Relaxed structures from a DFT study of H2 adsorbed on Rh(111) precovered with 4.0 Cl per nm²

They can include metastable forms and reference structures, such as a clean host or a free molecule. Learned potentials proposed many of the starting structures, and made any amorphous part.

A slab (Cl4H2Rh64), relaxed in rev-vdW-DF2 with the first 32 atoms held:
70
Lattice="10.7803 0 0 -5.3901 9.336 0 0 0 22.5" pbc="T T F"
Rh 0 1.556 6
Rh 2.695 1.556 6
Rh 5.39 1.556 6
Rh 8.085 1.556 6
Rh -1.347 3.89 6
Rh 1.347 3.89 6
Rh 4.043 3.89 6
Rh 6.738 3.89 6
Rh -2.695 6.224 6
Rh 0 6.224 6
Rh 2.695 6.224 6
Rh 5.39 6.224 6
Rh -4.043 8.558 6
Rh -1.348 8.558 6
Rh 1.348 8.558 6
Rh 4.043 8.558 6
Rh 1.347 0.778 8.2
Rh 4.043 0.778 8.2
Rh 6.738 0.778 8.2
Rh 9.433 0.778 8.2
Rh 0 3.112 8.2
Rh 2.695 3.112 8.2
Rh 5.39 3.112 8.2
Rh 8.085 3.112 8.2
Rh -1.347 5.446 8.2
Rh 1.347 5.446 8.2
Rh 4.043 5.446 8.2
Rh 6.738 5.446 8.2
Rh -2.695 7.78 8.2
Rh 0 7.78 8.2
Rh 2.695 7.78 8.2
Rh 5.39 7.78 8.2
Rh 2.688 0.001 10.353
Rh 8.083 0.002 10.367
Rh 1.343 2.335 10.357
Rh 4.044 2.333 10.418
Rh 6.738 2.336 10.356
Rh 9.434 2.326 10.43
Rh -0.007 4.671 10.353
Rh 2.691 4.67 10.357
Rh 5.385 4.673 10.352
Rh 8.082 4.669 10.357
Rh -1.35 7.003 10.357
Rh 1.354 7.005 10.43
Rh 4.041 7.009 10.374
Rh 6.733 7.005 10.431
Rh -0.002 9.334 10.357
Rh 5.383 9.334 10.373
Rh 2.717 1.572 12.547
Rh 5.358 1.574 12.549
Rh 1.34 3.892 12.509
Rh 4.039 3.861 12.547
Rh 6.736 3.893 12.507
Rh -1.353 8.556 12.507
Rh -0.019 1.581 12.557
Rh 8.092 1.586 12.557
Rh -1.35 3.868 12.558
Rh -2.721 6.238 12.561
Rh 0.015 6.234 12.558
Rh 2.66 6.221 12.558
Rh 5.415 6.221 12.557
Rh -4.029 8.537 12.559
Rh 1.319 8.537 12.56
Rh 4.031 8.555 12.615
H 3.578 8.313 14.246
H 4.359 8.732 14.284
Cl 1.396 0.819 14.421
Cl 6.679 0.824 14.419
Cl -1.357 5.45 14.411
Cl 4.04 5.388 14.418

A slab (Cl4H2Rh64), relaxed in rev-vdW-DF2 with the first 32 atoms held:
70
Lattice="10.7803 0 0 -5.3901 9.336 0 0 0 22.5" pbc="T T F"
Rh 0 1.556 6
Rh 2.695 1.556 6
Rh 5.39 1.556 6
Rh 8.085 1.556 6
Rh -1.347 3.89 6
Rh 1.347 3.89 6
Rh 4.043 3.89 6
Rh 6.738 3.89 6
Rh -2.695 6.224 6
Rh 0 6.224 6
Rh 2.695 6.224 6
Rh 5.39 6.224 6
Rh -4.043 8.558 6
Rh -1.348 8.558 6
Rh 1.348 8.558 6
Rh 4.043 8.558 6
Rh 1.347 0.778 8.2
Rh 4.043 0.778 8.2
Rh 6.738 0.778 8.2
Rh 9.433 0.778 8.2
Rh 0 3.112 8.2
Rh 2.695 3.112 8.2
Rh 5.39 3.112 8.2
Rh 8.085 3.112 8.2
Rh -1.347 5.446 8.2
Rh 1.347 5.446 8.2
Rh 4.043 5.446 8.2
Rh 6.738 5.446 8.2
Rh -2.695 7.78 8.2
Rh 0 7.78 8.2
Rh 2.695 7.78 8.2
Rh 5.39 7.78 8.2
Rh 0.013 0.008 10.41
Rh 2.687 -0.001 10.354
Rh 8.09 0.003 10.371
Rh 1.341 2.335 10.354
Rh 4.054 2.341 10.399
Rh 6.736 2.334 10.351
Rh 9.416 2.323 10.383
Rh -2.683 4.677 10.402
Rh -0.004 4.671 10.353
Rh 2.681 4.665 10.382
Rh 5.387 4.674 10.351
Rh -1.349 7.005 10.352
Rh 1.366 7.014 10.406
Rh 4.041 7.012 10.372
Rh 6.718 6.996 10.382
Rh -0.011 9.327 10.383
Rh 0.011 1.54 12.549
Rh 2.703 1.565 12.513
Rh 8.075 1.577 12.541
Rh 1.348 3.896 12.541
Rh 6.747 3.9 12.512
Rh 0.004 6.23 12.515
Rh 5.4 6.212 12.54
Rh -1.346 8.56 12.537
Rh 5.351 1.579 12.55
Rh -1.381 3.913 12.557
Rh 4.042 3.856 12.55
Rh -2.692 6.192 12.557
Rh 2.656 6.23 12.557
Rh 1.327 8.531 12.561
Rh -4.055 8.579 12.551
Rh 4.046 8.562 12.633
H 3.685 8.362 14.28
H 4.46 8.832 14.255
Cl 6.682 0.82 14.415
Cl -0.007 3.141 14.413
Cl 4.037 5.394 14.416
Cl -2.684 7.777 14.415

A slab (Cl4H2Rh64), relaxed in rev-vdW-DF2 with the first 32 atoms held:
70
Lattice="10.7803 0 0 -5.3901 9.336 0 0 0 22.5" pbc="T T F"
Rh 0 1.556 6
Rh 2.695 1.556 6
Rh 5.39 1.556 6
Rh 8.085 1.556 6
Rh -1.347 3.89 6
Rh 1.347 3.89 6
Rh 4.043 3.89 6
Rh 6.738 3.89 6
Rh -2.695 6.224 6
Rh 0 6.224 6
Rh 2.695 6.224 6
Rh 5.39 6.224 6
Rh -4.043 8.558 6
Rh -1.348 8.558 6
Rh 1.348 8.558 6
Rh 4.043 8.558 6
Rh 1.347 0.778 8.2
Rh 4.043 0.778 8.2
Rh 6.738 0.778 8.2
Rh 9.433 0.778 8.2
Rh 0 3.112 8.2
Rh 2.695 3.112 8.2
Rh 5.39 3.112 8.2
Rh 8.085 3.112 8.2
Rh -1.347 5.446 8.2
Rh 1.347 5.446 8.2
Rh 4.043 5.446 8.2
Rh 6.738 5.446 8.2
Rh -2.695 7.78 8.2
Rh 0 7.78 8.2
Rh 2.695 7.78 8.2
Rh 5.39 7.78 8.2
Rh 6.73 7.006 10.343
Rh 2.696 0.005 10.417
Rh 5.387 0.001 10.353
Rh 8.079 0.004 10.413
Rh 1.34 2.332 10.36
Rh 4.032 2.34 10.354
Rh 6.736 2.336 10.353
Rh 9.431 2.334 10.354
Rh -2.694 4.678 10.368
Rh 0.001 4.668 10.427
Rh 2.693 4.675 10.359
Rh 5.386 4.665 10.417
Rh -1.355 6.997 10.368
Rh 1.347 7.004 10.354
Rh 4.046 7.004 10.384
Rh 5.39 9.332 10.384
Rh 8.071 1.546 12.544
Rh 0.003 1.552 12.515
Rh 5.379 1.562 12.505
Rh 6.704 3.887 12.541
Rh -2.707 6.231 12.546
Rh 2.699 6.223 12.515
Rh -1.362 8.588 12.542
Rh 1.35 8.575 12.544
Rh 2.687 1.537 12.556
Rh -1.325 3.899 12.556
Rh 1.317 3.907 12.563
Rh 4.055 3.906 12.556
Rh 0.003 6.199 12.556
Rh 5.379 6.222 12.559
Rh -4.046 8.568 12.56
Rh 4.018 8.572 12.649
H 3.742 8.208 14.264
H 4.217 9.016 14.256
Cl 2.682 3.121 14.413
Cl 8.069 3.127 14.411
Cl -0.017 7.787 14.411
Cl -4.008 6.979 14.459

A slab (Cl4H2Rh64), relaxed in rev-vdW-DF2 with the first 32 atoms held:
70
Lattice="10.7803 0 0 -5.3901 9.336 0 0 0 22.5" pbc="T T F"
Rh 0 1.556 6
Rh 2.695 1.556 6
Rh 5.39 1.556 6
Rh 8.085 1.556 6
Rh -1.347 3.89 6
Rh 1.347 3.89 6
Rh 4.043 3.89 6
Rh 6.738 3.89 6
Rh -2.695 6.224 6
Rh 0 6.224 6
Rh 2.695 6.224 6
Rh 5.39 6.224 6
Rh -4.043 8.558 6
Rh -1.348 8.558 6
Rh 1.348 8.558 6
Rh 4.043 8.558 6
Rh 1.347 0.778 8.2
Rh 4.043 0.778 8.2
Rh 6.738 0.778 8.2
Rh 9.433 0.778 8.2
Rh 0 3.112 8.2
Rh 2.695 3.112 8.2
Rh 5.39 3.112 8.2
Rh 8.085 3.112 8.2
Rh -1.347 5.446 8.2
Rh 1.347 5.446 8.2
Rh 4.043 5.446 8.2
Rh 6.738 5.446 8.2
Rh -2.695 7.78 8.2
Rh 0 7.78 8.2
Rh 2.695 7.78 8.2
Rh 5.39 7.78 8.2
Rh 8.083 4.666 10.348
Rh -0.004 0.013 10.374
Rh 5.386 0.003 10.352
Rh 1.344 2.35 10.388
Rh 4.052 2.324 10.379
Rh 6.739 2.339 10.37
Rh 9.424 2.336 10.407
Rh -0.009 4.659 10.367
Rh 2.688 4.665 10.354
Rh 5.396 4.68 10.389
Rh -4.037 7.004 10.366
Rh -1.345 6.992 10.39
Rh 1.34 7.017 10.376
Rh 4.032 6.997 10.375
Rh -2.719 9.327 10.378
Rh 2.711 9.334 10.373
Rh 2.707 1.556 12.523
Rh 8.092 1.557 12.537
Rh 1.366 3.865 12.542
Rh 4.048 3.873 12.519
Rh 2.702 6.221 12.538
Rh 5.366 6.195 12.538
Rh -0.018 6.258 12.54
Rh -1.376 8.563 12.521
Rh 1.327 8.554 12.536
Rh 4.029 8.559 12.537
Rh 0.013 1.572 12.648
Rh 5.338 1.574 12.555
Rh -1.365 3.895 12.555
Rh 6.715 3.908 12.557
Rh -2.678 6.23 12.555
Rh -4.008 8.569 12.554
H -0.391 1.629 14.282
H 0.532 1.611 14.252
Cl 6.694 0.775 14.407
Cl 1.346 5.466 14.405
Cl 5.369 7.741 14.408
Cl 8.075 4.663 14.455

A slab (Cl4H2Rh64), relaxed in rev-vdW-DF2 with the first 32 atoms held:
70
Lattice="10.7803 0 0 -5.3901 9.336 0 0 0 22.5" pbc="T T F"
Rh 0 1.556 6
Rh 2.695 1.556 6
Rh 5.39 1.556 6
Rh 8.085 1.556 6
Rh -1.347 3.89 6
Rh 1.347 3.89 6
Rh 4.043 3.89 6
Rh 6.738 3.89 6
Rh -2.695 6.224 6
Rh 0 6.224 6
Rh 2.695 6.224 6
Rh 5.39 6.224 6
Rh -4.043 8.558 6
Rh -1.348 8.558 6
Rh 1.348 8.558 6
Rh 4.043 8.558 6
Rh 1.347 0.778 8.2
Rh 4.043 0.778 8.2
Rh 6.738 0.778 8.2
Rh 9.433 0.778 8.2
Rh 0 3.112 8.2
Rh 2.695 3.112 8.2
Rh 5.39 3.112 8.2
Rh 8.085 3.112 8.2
Rh -1.347 5.446 8.2
Rh 1.347 5.446 8.2
Rh 4.043 5.446 8.2
Rh 6.738 5.446 8.2
Rh -2.695 7.78 8.2
Rh 0 7.78 8.2
Rh 2.695 7.78 8.2
Rh 5.39 7.78 8.2
Rh -0.002 0.003 10.36
Rh 2.697 -0.001 10.429
Rh 5.388 0.003 10.36
Rh 8.087 -0.001 10.428
Rh 1.344 2.334 10.361
Rh 4.038 2.337 10.356
Rh 6.734 2.334 10.36
Rh 9.428 2.337 10.355
Rh -2.697 4.671 10.36
Rh 0.002 4.667 10.429
Rh 2.693 4.671 10.361
Rh 5.392 4.667 10.429
Rh -1.351 7.002 10.36
Rh 1.343 7.004 10.355
Rh 4.039 7.002 10.36
Rh 6.733 7.005 10.355
Rh -0.004 1.558 12.513
Rh 5.387 1.558 12.514
Rh -2.699 6.226 12.513
Rh 2.692 6.226 12.514
Rh 2.693 1.532 12.559
Rh 8.083 1.532 12.558
Rh -1.328 3.904 12.559
Rh 1.319 3.906 12.562
Rh 4.062 3.904 12.559
Rh 6.709 3.906 12.562
Rh -0.002 6.2 12.559
Rh 5.388 6.2 12.559
Rh -4.023 8.572 12.559
Rh -1.376 8.574 12.562
Rh 1.367 8.572 12.558
Rh 4.014 8.574 12.561
Cl 2.685 3.118 14.41
Cl 8.075 3.117 14.409
Cl -0.011 7.786 14.41
Cl 5.379 7.787 14.41
H 8.372 0.135 16.287
H 2.299 9.173 16.381

A slab (Cl4H2Rh64), relaxed in rev-vdW-DF2 with the first 32 atoms held:
70
Lattice="10.7803 0 0 -5.3901 9.336 0 0 0 22.5" pbc="T T F"
Rh 0 1.556 6
Rh 2.695 1.556 6
Rh 5.39 1.556 6
Rh 8.085 1.556 6
Rh -1.347 3.89 6
Rh 1.347 3.89 6
Rh 4.043 3.89 6
Rh 6.738 3.89 6
Rh -2.695 6.224 6
Rh 0 6.224 6
Rh 2.695 6.224 6
Rh 5.39 6.224 6
Rh -4.043 8.558 6
Rh -1.348 8.558 6
Rh 1.348 8.558 6
Rh 4.043 8.558 6
Rh 1.347 0.778 8.2
Rh 4.043 0.778 8.2
Rh 6.738 0.778 8.2
Rh 9.433 0.778 8.2
Rh 0 3.112 8.2
Rh 2.695 3.112 8.2
Rh 5.39 3.112 8.2
Rh 8.085 3.112 8.2
Rh -1.347 5.446 8.2
Rh 1.347 5.446 8.2
Rh 4.043 5.446 8.2
Rh 6.738 5.446 8.2
Rh -2.695 7.78 8.2
Rh 0 7.78 8.2
Rh 2.695 7.78 8.2
Rh 5.39 7.78 8.2
Rh 2.693 0.004 10.363
Rh 8.083 0.004 10.363
Rh 1.342 2.337 10.356
Rh 4.038 2.334 10.362
Rh 6.733 2.336 10.356
Rh 9.428 2.333 10.362
Rh -2.694 4.667 10.427
Rh -0.002 4.672 10.362
Rh 2.697 4.666 10.429
Rh 5.388 4.673 10.362
Rh -1.352 7.005 10.356
Rh 1.343 7.002 10.362
Rh 4.037 7.005 10.356
Rh 6.732 7.002 10.362
Rh -5.388 9.335 10.428
Rh 0.002 9.335 10.429
Rh 2.693 1.557 12.517
Rh 8.082 1.556 12.52
Rh -0.002 6.225 12.519
Rh 5.387 6.224 12.52
Rh -0.003 1.534 12.562
Rh 5.387 1.534 12.562
Rh -1.375 3.905 12.563
Rh 1.365 3.902 12.564
Rh 4.016 3.904 12.565
Rh 6.756 3.903 12.56
Rh -2.698 6.201 12.56
Rh 2.693 6.202 12.562
Rh -4.069 8.573 12.565
Rh -1.33 8.571 12.563
Rh 1.321 8.572 12.565
Rh 4.06 8.57 12.562
Cl -0.021 3.124 14.42
Cl 5.389 3.124 14.423
Cl -2.706 7.778 14.42
Cl 2.684 7.787 14.423
H 2.534 1.221 15.883
H 2.799 1.922 15.95

A slab (Cl4H2Rh64), relaxed in rev-vdW-DF2 with the first 32 atoms held:
70
Lattice="10.7803 0 0 -5.3901 9.336 0 0 0 22.5" pbc="T T F"
Rh 0 1.556 6
Rh 2.695 1.556 6
Rh 5.39 1.556 6
Rh 8.085 1.556 6
Rh -1.347 3.89 6
Rh 1.347 3.89 6
Rh 4.043 3.89 6
Rh 6.738 3.89 6
Rh -2.695 6.224 6
Rh 0 6.224 6
Rh 2.695 6.224 6
Rh 5.39 6.224 6
Rh -4.043 8.558 6
Rh -1.348 8.558 6
Rh 1.348 8.558 6
Rh 4.043 8.558 6
Rh 1.347 0.778 8.2
Rh 4.043 0.778 8.2
Rh 6.738 0.778 8.2
Rh 9.433 0.778 8.2
Rh 0 3.112 8.2
Rh 2.695 3.112 8.2
Rh 5.39 3.112 8.2
Rh 8.085 3.112 8.2
Rh -1.347 5.446 8.2
Rh 1.347 5.446 8.2
Rh 4.043 5.446 8.2
Rh 6.738 5.446 8.2
Rh -2.695 7.78 8.2
Rh 0 7.78 8.2
Rh 2.695 7.78 8.2
Rh 5.39 7.78 8.2
Rh 2.693 0.003 10.36
Rh 5.39 0 10.425
Rh 8.082 0.004 10.361
Rh 1.343 2.337 10.355
Rh 4.039 2.334 10.36
Rh 6.733 2.337 10.355
Rh 9.429 2.334 10.361
Rh -2.692 4.666 10.427
Rh -0.002 4.671 10.361
Rh 2.697 4.668 10.426
Rh 5.388 4.671 10.361
Rh -1.352 7.004 10.355
Rh 1.343 7.003 10.36
Rh 4.037 7.005 10.355
Rh 6.734 7.002 10.361
Rh -5.389 9.334 10.427
Rh 2.692 1.557 12.511
Rh 8.083 1.558 12.512
Rh -0.003 6.224 12.512
Rh 5.387 6.226 12.512
Rh -0.002 1.531 12.558
Rh 5.388 1.532 12.557
Rh -1.376 3.906 12.565
Rh 1.368 3.904 12.558
Rh 4.014 3.906 12.561
Rh 6.759 3.903 12.557
Rh -2.696 6.199 12.557
Rh 2.694 6.2 12.561
Rh -4.071 8.574 12.561
Rh -1.327 8.571 12.558
Rh 1.318 8.575 12.559
Rh 4.063 8.571 12.562
Cl -0.003 3.115 14.408
Cl 5.379 3.117 14.404
Cl -2.704 7.788 14.403
Cl 2.669 7.795 14.403
H 5.487 6.166 15.81
H 4.928 6.527 16.16
